Relaxed crystal structures

Nb2AuC (P63/mmc), relaxed in r2SCAN:
{"group": "P6_3/mmc", "cell": {"a": 3.161, "c": 13.845}, "sites": [["Nb", "4f", "1/3", "2/3", 0.5857], ["Au", "2c", "1/3", "2/3", 0.25], ["C", "2a", 0, 0, 0]]}

Nb2CP (P63/mmc), relaxed in r2SCAN:
{"group": "P6_3/mmc", "cell": {"a": 3.306, "c": 11.542}, "sites": [["Nb", "4f", "1/3", "2/3", 0.5997], ["P", "2c", "1/3", "2/3", 0.25], ["C", "2a", 0, 0, 0]]}

Ti2GeC (P63/mmc), relaxed in r2SCAN:
{"group": "P6_3/mmc", "cell": {"a": 3.086, "c": 12.896}, "sites": [["Ti", "4f", "1/3", "2/3", 0.5893], ["Ge", "2c", "1/3", "2/3", 0.25], ["C", "2a", 0, 0, 0]]}

NbMoC2 (P63/mmc), relaxed in r2SCAN:
{"group": "P6_3/mmc", "cell": {"a": 3.081, "c": 10.442}, "sites": [["C", "4f", "1/3", "2/3", 0.6264], ["Mo", "2c", "1/3", "2/3", 0.25], ["Nb", "2a", 0, 0, 0]]}

NbC (P63/mmc), relaxed in r2SCAN:
{"group": "P6_3/mmc", "cell": {"a": 3.139, "c": 10.514}, "sites": [["C", "4f", "1/3", "2/3", 0.6213], ["Nb", "2c", "1/3", "2/3", 0.25], ["Nb", "2a", 0, 0, 0]]}
